Relaxed structures from a DFT study of these cases:
- a 2-atom W cluster on bare α-Al2O3(0001)
- a single W adatom on bare α-Al2O3(0001)
- a 3-atom W cluster on bare α-Al2O3(0001)
- a 4-atom W cluster on bare α-Al2O3(0001)
- a 5-atom W cluster on bare α-Al2O3(0001)
- a 6-atom W cluster on bare α-Al2O3(0001)

They can include metastable forms and reference structures, such as a clean host or a free molecule. Learned potentials proposed many of the starting structures, and made any amorphous part.

A slab (Al56O84W6, net moment 4 μB), relaxed in PBEsol with the first 35 atoms held:
146
Lattice="12.5758 0 0 -6.2879 10.891 0 0 0 25.3" pbc="T T F"
Al 0.001 0 2
Al 8.085 1.556 2
Al 3.594 3.112 2
Al -0.897 4.668 2
Al 7.187 6.224 2
Al 2.696 7.78 2
Al -1.796 9.336 2
O 11.002 0.59 2.137
O 1.299 1.069 2.137
O 3.871 1.453 2.137
O 6.511 2.146 2.137
O 9.383 2.625 2.137
O -0.621 3.009 2.137
O 2.019 3.702 2.137
O 4.892 4.181 2.137
O 7.464 4.565 2.137
O -2.472 5.258 2.137
O 0.401 5.737 2.137
O 2.972 6.121 2.137
O 5.612 6.814 2.137
O -4.091 7.293 2.137
O -1.519 7.677 2.137
O 1.121 8.369 2.137
O 3.994 8.848 2.137
O 6.565 9.233 2.137
O -3.37 9.925 2.137
O -0.498 10.404 2.137
O 2.074 10.789 2.137
Al 5.39 1.038 3.002
Al 0.899 2.593 3.002
Al 8.984 4.149 3.002
Al 4.492 5.705 3.002
Al 0.001 7.261 3.002
Al -4.49 8.817 3.002
Al 3.594 10.373 3.002
Al 2.697 0.519 3.3
Al 10.784 2.075 3.287
Al 6.286 3.634 3.295
Al 1.8 5.187 3.295
Al -2.696 6.745 3.29
Al 5.392 8.294 3.296
Al 0.895 9.851 3.297
O 4.284 0.067 4.296
O 6.809 0.551 4.316
O 9.585 0.926 4.293
O -0.217 1.605 4.301
O 2.305 2.109 4.306
O 5.111 2.489 4.305
O 7.859 3.18 4.285
O 10.378 3.66 4.27
O 0.626 4.039 4.269
O 3.38 4.736 4.295
O 5.881 5.231 4.284
O 8.693 5.6 4.28
O -1.11 6.291 4.276
O 1.402 6.779 4.295
O 4.198 7.171 4.309
O 6.962 7.847 4.284
O -3.093 8.342 4.285
O -0.281 8.718 4.289
O 2.481 9.402 4.297
O 4.994 9.898 4.286
O -4.766 10.269 4.291
Al -0.886 4.663 5.119
Al 8.079 1.58 5.189
Al 3.599 3.121 5.209
Al 7.173 6.226 5.176
Al 2.679 7.778 5.216
Al -1.797 9.336 5.185
Al -6.265 10.873 5.197
Al 3.596 10.358 5.527
Al 5.389 1.033 5.617
Al 0.93 2.578 5.629
Al 8.956 4.158 5.608
Al 4.489 5.712 5.605
Al 0.014 7.262 5.631
Al -4.495 8.828 5.625
O 9.185 2.505 6.438
O -0.611 3.229 6.419
O -2.276 5.144 6.42
O 8.294 7.181 6.448
O 11.133 0.465 6.509
O 1.092 0.947 6.52
O 3.879 1.65 6.522
O 6.705 2.019 6.514
O 2.196 3.602 6.498
O 4.706 4.103 6.526
O 7.453 4.787 6.471
O 0.212 5.611 6.479
O 2.98 6.333 6.52
O 5.779 6.71 6.504
O -1.532 7.887 6.45
O 1.313 8.26 6.479
O 6.565 9.451 6.479
O -3.186 9.797 6.52
O -0.667 10.309 6.516
O 8.489 0.067 6.643
O 3.81 8.82 6.553
Al 10.789 2.109 7.279
Al -2.71 6.722 7.296
Al 6.31 3.645 7.533
Al 1.772 5.19 7.509
Al 5.414 8.302 7.54
Al 2.681 0.493 7.55
Al 0.88 9.81 7.568
Al -0.907 4.667 7.677
Al 8.092 1.617 7.839
Al 3.55 3.095 7.81
Al 7.204 6.216 7.774
Al 2.638 7.749 7.843
Al -1.783 9.298 7.789
Al -6.257 10.882 7.823
Al 3.555 10.35 8.25
O 10.488 3.535 8.481
O -0.42 1.615 8.625
O 8.772 5.762 8.581
O -1.303 6.242 8.581
O 6.821 7.748 8.637
O -0.282 8.867 8.639
O 5.15 9.806 8.626
O 6.981 0.461 8.674
Al 5.382 1.027 8.748
O 9.675 1.166 8.708
O 2.428 1.982 8.658
O 5.106 2.701 8.66
O 7.73 3.148 8.652
O 0.555 4.202 8.689
O 3.147 4.628 8.679
O 6.086 5.124 8.672
Al 4.483 5.688 8.711
O 1.484 6.647 8.657
O 4.209 7.359 8.652
O -2.927 8.144 8.665
O 2.276 9.285 8.684
O -4.765 10.425 8.717
O -2.203 10.818 8.682
Al -4.493 8.778 9.167
Al 0.957 2.51 9.407
Al 8.966 4.162 9.386
Al 0.043 7.331 9.41
W 10.828 2.348 10.208
W -2.464 6.624 10.261
W -0.002 4.693 10.701
W -2.093 4.444 11.746
W -0.091 2.628 11.907
W -0.83 6.765 11.904

A slab (Al56O84W6, net moment 2 μB), relaxed in rev-vdW-DF2 with the first 35 atoms held:
146
Lattice="12.5758 0 0 -6.2879 10.891 0 0 0 25.3" pbc="T T F"
Al 0.001 0 2
Al 8.085 1.556 2
Al 3.594 3.112 2
Al -0.897 4.668 2
Al 7.187 6.224 2
Al 2.696 7.78 2
Al -1.796 9.336 2
O 11.002 0.59 2.137
O 1.299 1.069 2.137
O 3.871 1.453 2.137
O 6.511 2.146 2.137
O 9.383 2.625 2.137
O -0.621 3.009 2.137
O 2.019 3.702 2.137
O 4.892 4.181 2.137
O 7.464 4.565 2.137
O -2.472 5.258 2.137
O 0.401 5.737 2.137
O 2.972 6.121 2.137
O 5.612 6.814 2.137
O -4.091 7.293 2.137
O -1.519 7.677 2.137
O 1.121 8.369 2.137
O 3.994 8.848 2.137
O 6.565 9.233 2.137
O -3.37 9.925 2.137
O -0.498 10.404 2.137
O 2.074 10.789 2.137
Al 5.39 1.038 3.002
Al 0.899 2.593 3.002
Al 8.984 4.149 3.002
Al 4.492 5.705 3.002
Al 0.001 7.261 3.002
Al -4.49 8.817 3.002
Al 3.594 10.373 3.002
Al 2.698 0.519 3.308
Al 10.784 2.075 3.295
Al 6.285 3.635 3.302
Al 1.801 5.187 3.303
Al -2.696 6.746 3.297
Al 5.391 8.294 3.304
Al 0.895 9.85 3.306
O 4.284 0.064 4.306
O 6.813 0.548 4.327
O 9.584 0.926 4.307
O -0.219 1.605 4.309
O 2.305 2.109 4.313
O 5.112 2.486 4.31
O 7.859 3.183 4.291
O 10.38 3.661 4.278
O 0.625 4.04 4.281
O 3.38 4.732 4.304
O 5.883 5.231 4.293
O 8.691 5.603 4.289
O -1.111 6.29 4.284
O 1.403 6.778 4.303
O 4.197 7.172 4.316
O 6.962 7.848 4.292
O -3.091 8.342 4.295
O -0.281 8.716 4.298
O 2.481 9.401 4.311
O 4.995 9.899 4.298
O -4.766 10.271 4.302
Al -0.888 4.664 5.132
Al 8.077 1.588 5.197
Al 3.604 3.116 5.216
Al 7.17 6.229 5.187
Al 2.68 7.774 5.228
Al -1.795 9.334 5.2
Al -6.266 10.876 5.209
Al 3.597 10.356 5.549
Al 5.391 1.027 5.64
Al 0.93 2.58 5.644
Al 8.955 4.162 5.621
Al 4.489 5.709 5.631
Al 0.014 7.262 5.645
Al -4.494 8.829 5.64
O -0.614 3.226 6.443
O -2.279 5.15 6.437
O 11.137 0.471 6.531
O 1.096 0.95 6.539
O 3.874 1.647 6.532
O 6.709 2.016 6.524
O 9.186 2.507 6.454
O 2.198 3.604 6.518
O 4.71 4.088 6.534
O 7.449 4.787 6.491
O 0.211 5.614 6.499
O 2.976 6.332 6.532
O 5.782 6.716 6.518
O 8.295 7.183 6.468
O -1.531 7.88 6.476
O 1.311 8.26 6.5
O 6.564 9.453 6.5
O -3.185 9.798 6.541
O -0.664 10.298 6.533
O 3.815 8.809 6.572
O 8.496 0.06 6.684
Al 10.782 2.111 7.308
Al -2.713 6.721 7.324
Al 6.304 3.643 7.542
Al 1.779 5.191 7.523
Al 2.689 0.493 7.565
Al 5.413 8.305 7.558
Al 0.873 9.802 7.594
Al -0.906 4.671 7.697
Al 3.559 3.095 7.823
Al 7.194 6.224 7.792
Al -1.785 9.295 7.815
Al -6.254 10.882 7.843
Al 8.085 1.616 7.859
Al 2.642 7.746 7.864
Al 3.543 10.368 8.301
O 10.464 3.563 8.502
O 8.757 5.76 8.608
O -1.305 6.224 8.637
O 6.977 0.461 8.71
O 9.682 1.193 8.739
O -0.407 1.61 8.67
O 2.442 1.982 8.682
O 5.106 2.693 8.688
O 7.712 3.143 8.671
O 0.57 4.195 8.697
O 3.162 4.628 8.711
O 6.079 5.127 8.701
O 1.49 6.643 8.682
O 4.208 7.354 8.689
O 6.822 7.756 8.664
O -2.933 8.144 8.697
O -0.286 8.855 8.673
O 2.276 9.281 8.715
O 5.142 9.817 8.657
O -4.764 10.424 8.743
O -2.193 10.818 8.714
Al 5.384 1.026 8.877
Al 4.485 5.692 8.862
Al -4.495 8.782 9.232
Al 0.972 2.509 9.425
Al 8.927 4.164 9.416
Al 0.041 7.312 9.438
W 10.859 2.445 10.243
W -2.506 6.615 10.324
W 0.001 4.625 10.733
W -2.13 4.394 11.811
W -0.856 6.759 11.933
W -0.075 2.632 12.037

A slab (Al56O84W6, net moment 2 μB), relaxed in PBEsol with the first 35 atoms held:
146
Lattice="12.5758 0 0 -6.2879 10.891 0 0 0 25.3" pbc="T T F"
Al 0.001 0 2
Al 8.085 1.556 2
Al 3.594 3.112 2
Al -0.897 4.668 2
Al 7.187 6.224 2
Al 2.696 7.78 2
Al -1.796 9.336 2
O 11.002 0.59 2.137
O 1.299 1.069 2.137
O 3.871 1.453 2.137
O 6.511 2.146 2.137
O 9.383 2.625 2.137
O -0.621 3.009 2.137
O 2.019 3.702 2.137
O 4.892 4.181 2.137
O 7.464 4.565 2.137
O -2.472 5.258 2.137
O 0.401 5.737 2.137
O 2.972 6.121 2.137
O 5.612 6.814 2.137
O -4.091 7.293 2.137
O -1.519 7.677 2.137
O 1.121 8.369 2.137
O 3.994 8.848 2.137
O 6.565 9.233 2.137
O -3.37 9.925 2.137
O -0.498 10.404 2.137
O 2.074 10.789 2.137
Al 5.39 1.038 3.002
Al 0.899 2.593 3.002
Al 8.984 4.149 3.002
Al 4.492 5.705 3.002
Al 0.001 7.261 3.002
Al -4.49 8.817 3.002
Al 3.594 10.373 3.002
Al 2.696 0.516 3.291
Al 10.781 2.074 3.298
Al 6.291 3.632 3.291
Al 1.795 5.188 3.291
Al -2.694 6.742 3.296
Al 5.39 8.298 3.298
Al 0.899 9.855 3.298
O 4.276 0.057 4.288
O 6.795 0.555 4.295
O 9.597 0.936 4.303
O -0.221 1.618 4.295
O 2.292 2.109 4.268
O 5.113 2.486 4.268
O 7.876 3.179 4.292
O 10.38 3.671 4.291
O 0.607 4.048 4.288
O 3.377 4.741 4.268
O 5.898 5.231 4.288
O 8.698 5.606 4.296
O -1.118 6.285 4.296
O 1.395 6.787 4.292
O 4.208 7.163 4.296
O 6.973 7.847 4.291
O -3.086 8.336 4.296
O -0.283 8.709 4.291
O 2.477 9.399 4.303
O 4.996 9.893 4.303
O -4.777 10.262 4.291
Al 3.594 3.112 5.111
Al 8.085 1.56 5.197
Al -0.903 4.662 5.192
Al 7.185 6.231 5.192
Al 2.692 7.777 5.197
Al -1.788 9.333 5.192
Al -6.283 10.889 5.197
Al 5.401 1.029 5.617
Al 0.886 2.588 5.617
Al 8.992 4.152 5.591
Al 4.494 5.719 5.617
Al -0.005 7.267 5.591
Al -4.493 8.808 5.591
Al 3.594 10.373 5.608
O 3.864 1.665 6.432
O 2.205 3.602 6.432
O 4.712 4.07 6.432
O 8.372 0.105 6.517
O 11.176 0.478 6.517
O 1.118 0.953 6.47
O 6.702 2.047 6.47
O 9.195 2.557 6.538
O -0.619 3.233 6.492
O 7.482 4.771 6.501
O -2.305 5.142 6.512
O 0.213 5.649 6.501
O 2.962 6.336 6.47
O 5.805 6.7 6.491
O 8.301 7.206 6.511
O -1.502 7.88 6.511
O 1.274 8.24 6.538
O 3.81 8.754 6.517
O 6.601 9.43 6.538
O -3.201 9.806 6.501
O -0.692 10.294 6.491
Al 2.707 0.515 7.412
Al 6.287 3.642 7.411
Al 1.788 5.179 7.412
Al 10.801 2.081 7.528
Al -2.694 6.742 7.513
Al 5.386 8.277 7.528
Al 0.883 9.869 7.528
Al 3.594 3.112 7.631
Al 0.016 0.031 7.806
Al 8.051 1.554 7.806
Al -0.875 4.647 7.8
Al 7.158 6.214 7.8
Al 2.715 7.751 7.806
Al -1.789 9.366 7.8
O 2.462 1.998 8.553
O 5.125 2.688 8.551
O 3.195 4.65 8.552
O 4.078 0.025 8.656
O 6.921 0.458 8.658
O 9.596 1.154 8.667
O -0.368 1.558 8.658
O 7.636 3.088 8.694
O -1.997 3.556 8.687
Al 8.984 4.138 8.685
O 0.678 4.236 8.656
O 6.026 5.075 8.656
O 8.695 5.809 8.655
O -1.292 6.181 8.655
O 1.594 6.625 8.693
Al 0.011 7.267 8.686
O 4.229 7.32 8.658
O 6.774 7.732 8.687
O -2.909 8.237 8.655
Al -4.501 8.822 8.686
O -0.283 8.939 8.687
O 2.288 9.289 8.667
O 5.186 9.784 8.667
Al 3.594 10.373 8.725
O -4.736 10.514 8.693
Al 5.393 1.014 9.251
Al 0.877 2.603 9.251
Al 4.512 5.72 9.251
W 3.053 1.73 10.614
W 5.071 3.335 10.611
W 2.669 4.273 10.611
W 4.566 2.083 12.679
W 2.23 2.791 12.688
W 4.008 4.466 12.676

A slab (Al56O84W6, net moment 2 μB), relaxed in rev-vdW-DF2 with the first 35 atoms held:
146
Lattice="12.5758 0 0 -6.2879 10.891 0 0 0 25.3" pbc="T T F"
Al 0.001 0 2
Al 8.085 1.556 2
Al 3.594 3.112 2
Al -0.897 4.668 2
Al 7.187 6.224 2
Al 2.696 7.78 2
Al -1.796 9.336 2
O 11.002 0.59 2.137
O 1.299 1.069 2.137
O 3.871 1.453 2.137
O 6.511 2.146 2.137
O 9.383 2.625 2.137
O -0.621 3.009 2.137
O 2.019 3.702 2.137
O 4.892 4.181 2.137
O 7.464 4.565 2.137
O -2.472 5.258 2.137
O 0.401 5.737 2.137
O 2.972 6.121 2.137
O 5.612 6.814 2.137
O -4.091 7.293 2.137
O -1.519 7.677 2.137
O 1.121 8.369 2.137
O 3.994 8.848 2.137
O 6.565 9.233 2.137
O -3.37 9.925 2.137
O -0.498 10.404 2.137
O 2.074 10.789 2.137
Al 5.39 1.038 3.002
Al 0.899 2.593 3.002
Al 8.984 4.149 3.002
Al 4.492 5.705 3.002
Al 0.001 7.261 3.002
Al -4.49 8.817 3.002
Al 3.594 10.373 3.002
Al 2.696 0.516 3.299
Al 10.781 2.074 3.306
Al 6.292 3.633 3.298
Al 1.794 5.188 3.299
Al -2.694 6.742 3.306
Al 5.39 8.298 3.306
Al 0.899 9.855 3.306
O 4.276 0.057 4.298
O 6.795 0.556 4.304
O 9.597 0.937 4.311
O -0.221 1.618 4.305
O 2.294 2.109 4.278
O 5.112 2.488 4.278
O 7.874 3.177 4.302
O 10.382 3.67 4.302
O 0.608 4.049 4.298
O 3.375 4.739 4.279
O 5.899 5.23 4.298
O 8.698 5.605 4.305
O -1.117 6.286 4.305
O 1.397 6.786 4.302
O 4.207 7.163 4.305
O 6.971 7.845 4.302
O -3.087 8.336 4.305
O -0.283 8.712 4.302
O 2.476 9.399 4.311
O 4.996 9.892 4.311
O -4.777 10.264 4.302
Al 3.594 3.112 5.124
Al 8.086 1.559 5.208
Al -0.902 4.664 5.203
Al 7.186 6.23 5.203
Al 2.692 7.779 5.208
Al -1.79 9.333 5.203
Al -6.285 10.889 5.208
Al 5.402 1.028 5.632
Al 0.885 2.588 5.632
Al 8.993 4.151 5.613
Al 4.494 5.72 5.632
Al -0.005 7.268 5.614
Al -4.494 8.808 5.614
Al 3.594 10.373 5.628
O 8.368 0.105 6.532
O 11.178 0.481 6.532
O 1.121 0.954 6.493
O 3.867 1.664 6.455
O 6.699 2.049 6.492
O -0.62 3.23 6.512
O 2.203 3.599 6.455
O 4.711 4.073 6.455
O 7.477 4.77 6.519
O -2.3 5.146 6.528
O 0.217 5.646 6.519
O 2.962 6.333 6.492
O 5.803 6.702 6.512
O 8.303 7.2 6.528
O -1.508 7.881 6.528
O 3.811 8.751 6.532
O -3.2 9.811 6.518
O -0.689 10.295 6.512
O 9.196 2.549 6.553
O 1.281 8.246 6.552
O 6.593 9.433 6.552
Al 2.707 0.514 7.434
Al 6.287 3.642 7.432
Al 1.788 5.179 7.433
Al 10.798 2.079 7.543
Al -2.694 6.742 7.527
Al 5.386 8.281 7.542
Al 0.887 9.867 7.542
Al 3.594 3.112 7.655
Al 0.014 0.029 7.826
Al 8.055 1.553 7.826
Al -0.876 4.649 7.82
Al 7.161 6.215 7.819
Al 2.714 7.755 7.826
Al -1.79 9.363 7.82
O 2.461 2.001 8.587
O 5.122 2.687 8.585
O 3.198 4.649 8.586
O 4.083 0.022 8.681
O 6.922 0.457 8.68
O 9.595 1.15 8.699
O -0.369 1.557 8.68
O 7.641 3.085 8.729
O -2.001 3.559 8.713
O 0.674 4.234 8.681
O 6.026 5.08 8.682
O 8.695 5.807 8.686
O -1.29 6.183 8.686
O 1.593 6.631 8.728
O 4.229 7.322 8.68
O 6.779 7.734 8.713
O -2.911 8.238 8.686
O -0.283 8.934 8.713
O 2.293 9.29 8.699
O 5.182 9.787 8.699
O -4.741 10.511 8.728
Al 8.983 4.139 8.806
Al 0.009 7.265 8.807
Al -4.498 8.822 8.807
Al 3.594 10.373 8.838
Al 5.398 1.008 9.279
Al 0.871 2.602 9.279
Al 4.515 5.726 9.279
W 3.045 1.722 10.666
W 5.082 3.333 10.663
W 2.666 4.284 10.663
W 4.565 2.07 12.743
W 4.021 4.472 12.74
W 2.219 2.798 12.752
